Relaxed structures from a DFT study of one Au atom on free-standing monolayer 1H-MoS2 with O in place of both S atoms of one column

They can include metastable forms and reference structures, such as a clean host or a free molecule. Learned potentials proposed many of the starting structures, and made any amorphous part.

A slab (AuMo27O2S52, net moment 1 μB), relaxed in r2SCAN+rVV10:
82
Lattice="14.2758 8.2421 0 -14.2758 8.2421 0 0 0 17" pbc="T T F"
S -4.746 2.747 5.83
S -1.555 2.682 5.834
S 1.571 2.682 5.835
S 4.757 2.746 5.832
S -9.533 5.509 5.832
S -6.345 5.499 5.835
S -3.16 5.473 5.836
S 0.007 5.474 5.833
S 3.173 5.476 5.835
S 6.356 5.5 5.837
S -7.947 8.249 5.835
S -4.753 8.243 5.836
S -1.58 8.238 5.835
S 1.59 8.24 5.835
S 4.762 8.244 5.835
S 7.954 8.249 5.832
S -11.167 8.259 5.835
S 11.18 8.259 5.835
S -6.336 10.993 5.834
S -3.151 11.007 5.835
S 0.005 11.001 5.832
S 3.161 11.009 5.835
S 6.345 10.996 5.834
S -4.735 13.748 5.831
S -1.531 13.792 5.834
S 1.542 13.795 5.836
O 0.01 0.004 6.213
Mo -1.45 0.851 7.383
Mo -3.152 3.632 7.39
Mo 0.008 3.633 7.388
Mo 3.165 3.635 7.389
Mo -6.339 3.665 7.388
Mo 6.349 3.664 7.389
Mo -11.128 6.431 7.388
Mo -7.94 6.417 7.388
Mo -4.75 6.404 7.389
Mo -1.577 6.397 7.389
Mo 1.589 6.399 7.389
Mo 4.761 6.406 7.389
Mo 7.952 6.418 7.391
Mo -12.803 9.09 7.387
Mo -9.545 9.163 7.388
Mo -6.347 9.16 7.389
Mo -3.162 9.165 7.389
Mo 0.005 9.162 7.389
Mo 3.172 9.167 7.388
Mo 6.355 9.161 7.386
Mo 9.55 9.164 7.384
Mo -4.744 11.915 7.387
Mo -1.562 11.934 7.389
Mo 1.571 11.936 7.388
Mo 4.752 11.918 7.388
Mo -3.139 14.666 7.385
Mo 0.005 14.799 7.387
O 0.01 0.005 8.559
S -4.747 2.744 8.947
S -1.554 2.684 8.943
S 1.571 2.681 8.941
S 4.756 2.745 8.945
S -9.533 5.509 8.944
S -6.345 5.499 8.943
S -3.161 5.474 8.942
S 0.007 5.474 8.945
S 3.172 5.476 8.942
S 6.355 5.499 8.944
S -7.947 8.249 8.942
S -4.753 8.243 8.941
S -1.58 8.238 8.943
S 1.591 8.24 8.943
S 4.763 8.245 8.941
S -11.168 8.259 8.941
S 7.955 8.252 8.944
S 11.169 8.254 8.921
S -6.336 10.994 8.943
S -3.152 11.007 8.942
S 0.005 11.001 8.945
S 3.161 11.009 8.942
S 6.344 10.995 8.942
S -4.732 13.748 8.946
S -1.532 13.793 8.944
S 1.542 13.795 8.94
Au 10.66 8.04 11.169

A slab (AuMo27O2S52, net moment 1 μB), relaxed in r2SCAN+rVV10:
82
Lattice="14.2758 8.2421 0 -14.2758 8.2421 0 0 0 17" pbc="T T F"
S -1.565 2.699 5.839
S 1.562 2.702 5.838
S -4.753 2.764 5.836
S 4.749 2.765 5.836
S -9.538 5.529 5.837
S -6.352 5.518 5.838
S -3.168 5.493 5.838
S -0.002 5.492 5.836
S 3.164 5.495 5.838
S 6.345 5.518 5.837
S 9.532 5.528 5.834
S -11.175 8.28 5.839
S -7.954 8.27 5.839
S -4.762 8.262 5.838
S -1.587 8.257 5.837
S 1.583 8.258 5.838
S 4.755 8.265 5.84
S 7.95 8.271 5.838
S 11.171 8.28 5.838
S -6.342 11.015 5.84
S -3.162 11.025 5.836
S -0.001 11.019 5.834
S 3.153 11.029 5.84
S 6.337 11.015 5.838
S -1.54 13.813 5.839
S 1.539 13.815 5.838
O 0.002 0.025 6.217
Mo -1.464 0.865 7.391
Mo 1.464 0.87 7.391
Mo -6.346 3.684 7.392
Mo -3.16 3.653 7.392
Mo -0.002 3.65 7.392
Mo 3.156 3.655 7.392
Mo 6.341 3.685 7.393
Mo -7.947 6.437 7.392
Mo -4.758 6.424 7.391
Mo -1.585 6.416 7.391
Mo 1.581 6.417 7.392
Mo 4.752 6.426 7.392
Mo 7.94 6.437 7.39
Mo -11.132 6.451 7.392
Mo 11.125 6.45 7.389
Mo -9.552 9.184 7.392
Mo -6.354 9.181 7.392
Mo -3.171 9.183 7.389
Mo -0.002 9.18 7.392
Mo 3.164 9.187 7.392
Mo 6.349 9.182 7.392
Mo 9.548 9.183 7.393
Mo -4.749 11.938 7.394
Mo -1.572 11.948 7.388
Mo 4.745 11.938 7.393
Mo 1.563 11.957 7.394
Mo 0.005 14.821 7.387
O 0.002 0.024 8.563
S -1.565 2.698 8.944
S 1.562 2.701 8.945
S -4.753 2.765 8.949
S 4.749 2.765 8.949
S -9.538 5.529 8.948
S -6.351 5.518 8.946
S -3.168 5.494 8.945
S -0.002 5.492 8.947
S 3.164 5.495 8.945
S 6.346 5.519 8.946
S 9.533 5.531 8.949
S -11.175 8.28 8.944
S -7.954 8.27 8.946
S -4.761 8.262 8.944
S -1.589 8.257 8.945
S 1.583 8.258 8.946
S 4.756 8.265 8.944
S 7.949 8.269 8.945
S 11.172 8.279 8.947
S -6.342 11.015 8.947
S -3.159 11.024 8.947
S 3.153 11.028 8.946
S 6.338 11.015 8.946
S -1.551 13.806 8.927
S 1.54 13.814 8.947
S -0.004 11.019 8.951
Au -2.035 13.458 11.166

A slab (AuMo27O2S52, net moment 1 μB), relaxed in r2SCAN+rVV10:
82
Lattice="14.2758 8.2421 0 -14.2758 8.2421 0 0 0 17" pbc="T T F"
S -4.753 2.743 6.011
S -1.567 2.683 6.007
S 1.566 2.683 6.007
S 4.751 2.743 6.011
S -9.539 5.507 6.012
S -6.352 5.497 6.014
S -3.168 5.474 6.014
S -0.001 5.47 6.012
S 3.166 5.474 6.014
S 6.35 5.497 6.015
S 9.537 5.507 6.013
S -7.952 8.248 6.014
S -4.76 8.242 6.016
S -1.587 8.236 6.014
S 1.584 8.235 6.014
S 4.758 8.242 6.016
S 7.95 8.247 6.015
S -11.169 8.257 6.007
S 11.167 8.257 6.008
S -6.341 10.993 6.015
S -3.159 11.004 6.014
S -0.001 10.997 6.01
S 3.157 11.004 6.014
S 6.339 10.993 6.015
S -1.542 13.786 6.007
S 1.54 13.786 6.007
O -0.001 0 6.405
Mo -1.477 0.852 7.555
Mo 1.475 0.852 7.554
Mo -3.159 3.633 7.566
Mo -0.001 3.624 7.566
Mo 3.157 3.633 7.566
Mo -6.345 3.663 7.568
Mo 6.343 3.663 7.569
Mo -11.138 6.43 7.565
Mo -7.947 6.416 7.568
Mo -4.757 6.403 7.568
Mo -1.584 6.395 7.568
Mo 1.582 6.394 7.568
Mo 4.755 6.403 7.569
Mo 7.945 6.416 7.569
Mo 11.136 6.429 7.566
Mo -9.551 9.16 7.566
Mo -6.353 9.159 7.568
Mo -3.168 9.164 7.568
Mo -0.001 9.159 7.567
Mo 3.166 9.163 7.568
Mo 6.351 9.159 7.569
Mo 9.549 9.16 7.566
Mo -4.747 11.916 7.568
Mo -1.568 11.933 7.565
Mo 1.566 11.932 7.565
Mo 4.745 11.916 7.568
Mo -0.001 14.78 7.555
O -0.001 0 8.749
S -4.751 2.742 9.124
S -1.563 2.672 9.119
S 1.561 2.671 9.119
S 4.749 2.742 9.124
S -9.542 5.508 9.122
S -6.352 5.497 9.122
S -3.167 5.472 9.121
S -0.001 5.467 9.122
S 3.165 5.472 9.121
S 6.35 5.497 9.123
S 9.54 5.508 9.123
S -7.954 8.248 9.121
S -4.759 8.242 9.121
S -1.586 8.236 9.122
S 1.584 8.236 9.122
S 4.757 8.242 9.121
S 7.952 8.248 9.122
S -11.182 8.259 9.119
S 11.18 8.259 9.119
S -6.34 10.993 9.122
S -3.157 11.006 9.121
S -0.001 10.999 9.123
S 3.155 11.006 9.121
S 6.339 10.994 9.122
S -1.534 13.795 9.119
S 1.532 13.795 9.119
Au 0.014 0.029 10.993

A slab (AuMo27O2S52, net moment 1 μB), relaxed in r2SCAN+rVV10:
82
Lattice="14.2758 8.2421 0 -14.2758 8.2421 0 0 0 17" pbc="T T F"
S -1.564 2.675 5.977
S 1.562 2.675 5.976
S -6.352 5.496 5.97
S -3.168 5.473 5.97
S -0.001 5.467 5.974
S 3.166 5.473 5.97
S 6.35 5.496 5.969
S -7.955 8.246 5.971
S -4.759 8.241 5.971
S -1.586 8.232 5.974
S 1.584 8.232 5.974
S 4.758 8.241 5.971
S 7.953 8.246 5.971
S -11.176 8.255 5.974
S 11.174 8.255 5.973
S -9.523 10.983 5.965
S -6.339 10.991 5.969
S -3.157 11.002 5.972
S -0.001 10.995 5.97
S 3.155 11.002 5.972
S 6.337 10.991 5.969
S 9.521 10.983 5.965
S -4.737 13.747 5.969
S 4.736 13.747 5.969
S -1.539 13.788 5.972
S 1.537 13.788 5.972
O -0.001 16.479 6.352
Mo -3.166 3.633 7.517
Mo -0.001 3.623 7.532
Mo 3.164 3.633 7.517
Mo -7.947 6.413 7.524
Mo -4.758 6.403 7.524
Mo -1.585 6.391 7.528
Mo 1.583 6.391 7.528
Mo 4.756 6.403 7.523
Mo 7.945 6.413 7.524
Mo -12.813 9.082 7.528
Mo 12.812 9.082 7.528
Mo -9.552 9.16 7.525
Mo -6.354 9.157 7.524
Mo -3.169 9.161 7.526
Mo -0.001 9.156 7.527
Mo 3.167 9.161 7.525
Mo 6.352 9.157 7.524
Mo 9.551 9.16 7.525
Mo -7.93 11.903 7.522
Mo -4.747 11.913 7.524
Mo -1.568 11.93 7.526
Mo 1.566 11.93 7.526
Mo 4.745 11.913 7.524
Mo 7.928 11.903 7.522
Mo -3.143 14.667 7.526
Mo 3.141 14.667 7.526
Mo -0.001 14.789 7.524
O -0.001 16.477 8.698
S -1.554 2.664 9.094
S 1.553 2.665 9.094
S -6.352 5.495 9.077
S -3.171 5.471 9.078
S -0.001 5.468 9.088
S 3.169 5.471 9.078
S 6.35 5.495 9.076
S -7.954 8.246 9.077
S -4.761 8.24 9.077
S -1.587 8.233 9.08
S 1.585 8.233 9.08
S 4.759 8.24 9.077
S 7.952 8.246 9.077
S -11.175 8.253 9.081
S 11.173 8.253 9.081
S -9.523 10.983 9.08
S -6.34 10.991 9.078
S -3.158 11.003 9.079
S -0.001 10.996 9.083
S 3.156 11.003 9.079
S 6.338 10.991 9.078
S 9.521 10.983 9.08
S -4.739 13.746 9.08
S 4.737 13.746 9.08
S -1.539 13.788 9.078
S 1.537 13.788 9.078
Au -0.015 2.074 11.035

A slab (AuMo27O2S52, net moment 1 μB), relaxed in r2SCAN+rVV10:
82
Lattice="14.2758 8.2421 0 -14.2758 8.2421 0 0 0 17" pbc="T T F"
S -1.193 2.868 5.57
Au -1.619 2.606 7.775
S -4.713 2.747 8.308
S 1.512 2.666 8.304
S 4.738 2.739 8.285
S -0.026 5.447 8.301
S -6.352 5.498 8.3
S -3.164 5.453 8.314
S 3.157 5.471 8.285
S 6.349 5.5 8.287
S 9.541 5.515 8.291
S -7.961 8.247 8.296
S -4.763 8.237 8.299
S -1.592 8.222 8.302
S 1.576 8.233 8.292
S 4.758 8.245 8.291
S -11.194 8.258 8.304
S 7.967 8.259 8.302
S 11.206 8.307 8.313
S -6.345 10.992 8.29
S -3.16 11.002 8.296
S -0.005 10.996 8.295
S 3.153 11.005 8.296
S 6.344 10.995 8.295
S -1.539 13.793 8.303
S 1.532 13.79 8.305
S 4.731 13.75 8.297
O 14.261 8.243 8.704
Mo -0.038 3.615 9.847
Mo 3.142 3.632 9.838
Mo 6.335 3.663 9.84
Mo 1.574 6.387 9.842
Mo 4.75 6.402 9.839
Mo 7.946 6.418 9.844
Mo -9.562 9.162 9.847
Mo -6.359 9.16 9.847
Mo -0.006 9.153 9.85
Mo 3.163 9.16 9.845
Mo 6.353 9.16 9.846
Mo -4.751 11.917 9.844
Mo 4.746 11.914 9.849
Mo 1.445 0.847 9.862
Mo -3.154 3.634 9.878
Mo -6.34 3.663 9.852
Mo -7.951 6.415 9.851
Mo -4.76 6.403 9.858
Mo -1.591 6.377 9.859
Mo 11.135 6.436 9.851
Mo 12.81 9.081 9.886
Mo -3.174 9.16 9.851
Mo 9.568 9.174 9.863
Mo -1.573 11.931 9.851
Mo 1.563 11.929 9.853
Mo 3.136 14.67 9.856
Mo -0.004 14.787 9.864
O -0.009 16.475 11.049
S -1.573 2.672 11.398
S 1.538 2.698 11.402
S 4.737 2.748 11.396
S -4.748 2.753 11.425
S 0.001 5.441 11.406
S -6.356 5.496 11.406
S -3.177 5.465 11.425
S 3.159 5.47 11.391
S 6.344 5.498 11.393
S 9.535 5.508 11.4
S -4.767 8.246 11.405
S -1.591 8.23 11.404
S 1.581 8.227 11.398
S 4.756 8.238 11.394
S 7.954 8.249 11.399
S -11.183 8.261 11.407
S -7.961 8.251 11.401
S 11.18 8.252 11.43
S -6.349 10.997 11.396
S -3.165 11.005 11.402
S -0.006 10.993 11.407
S 3.155 10.999 11.401
S 6.34 10.992 11.402
S 4.735 13.746 11.407
S -1.547 13.786 11.407
S 1.537 13.783 11.412

A slab (AuMo27O2S52, net moment 1 μB), relaxed in r2SCAN+rVV10:
82
Lattice="14.2758 8.2421 0 -14.2758 8.2421 0 0 0 17" pbc="T T F"
S -3.897 2.749 6.015
Au -1.66 2.737 7.381
S 1.513 2.658 7.784
S -9.511 5.509 7.768
S -6.306 5.524 7.78
S -3.121 5.503 7.842
S -0.021 5.457 7.808
S 3.175 5.472 7.77
S 6.38 5.495 7.772
S -1.562 8.236 7.826
S 1.597 8.234 7.787
S 4.788 8.239 7.769
S 8.011 8.247 7.789
S -11.156 8.252 7.78
S -7.922 8.256 7.777
S -4.723 8.25 7.81
S 11.257 8.261 7.837
S -9.513 10.981 7.763
S -6.309 10.996 7.786
S -3.127 11.003 7.812
S 0.02 10.995 7.801
S 3.175 11 7.775
S 6.365 10.988 7.759
S -4.696 13.749 7.801
S -1.51 13.781 7.818
S 1.562 13.781 7.791
S -4.61 2.753 7.892
O 0.028 16.461 8.199
Mo 3.163 3.625 9.316
Mo -6.334 3.683 9.308
Mo -11.103 6.421 9.333
Mo -7.917 6.421 9.325
Mo 1.601 6.392 9.339
Mo 4.778 6.398 9.318
Mo 7.97 6.413 9.338
Mo -12.787 9.075 9.346
Mo -9.529 9.159 9.324
Mo -6.332 9.166 9.344
Mo 3.197 9.158 9.327
Mo 6.389 9.157 9.32
Mo -7.917 11.904 9.324
Mo 1.6 11.926 9.344
Mo 4.777 11.909 9.317
Mo 0.009 3.632 9.36
Mo -3.114 3.728 9.446
Mo -4.73 6.422 9.373
Mo -1.562 6.404 9.396
Mo 12.864 9.04 9.42
Mo 9.607 9.129 9.369
Mo -3.143 9.172 9.373
Mo 0.032 9.161 9.361
Mo -4.724 11.916 9.354
Mo -1.538 11.927 9.368
Mo -3.107 14.662 9.376
Mo 0.042 14.771 9.365
O -14.213 8.211 10.551
S -1.53 2.671 10.908
S 1.586 2.676 10.892
S -4.748 2.751 10.902
S -9.504 5.498 10.878
S -6.344 5.492 10.89
S 0.045 5.459 10.925
S 3.192 5.462 10.871
S 6.363 5.493 10.878
S -7.938 8.248 10.884
S 1.628 8.231 10.895
S 4.793 8.236 10.87
S 7.969 8.24 10.895
S -11.138 8.251 10.887
S -4.751 8.263 10.917
S -1.55 8.259 10.932
S -9.517 10.987 10.874
S -6.335 11 10.894
S -3.138 11.014 10.921
S 0.042 10.998 10.915
S 3.2 10.996 10.882
S 6.367 10.992 10.868
S -4.725 13.746 10.911
S -1.5 13.778 10.924
S 1.589 13.776 10.905
S -3.158 5.525 10.985
S 11.206 8.236 10.952
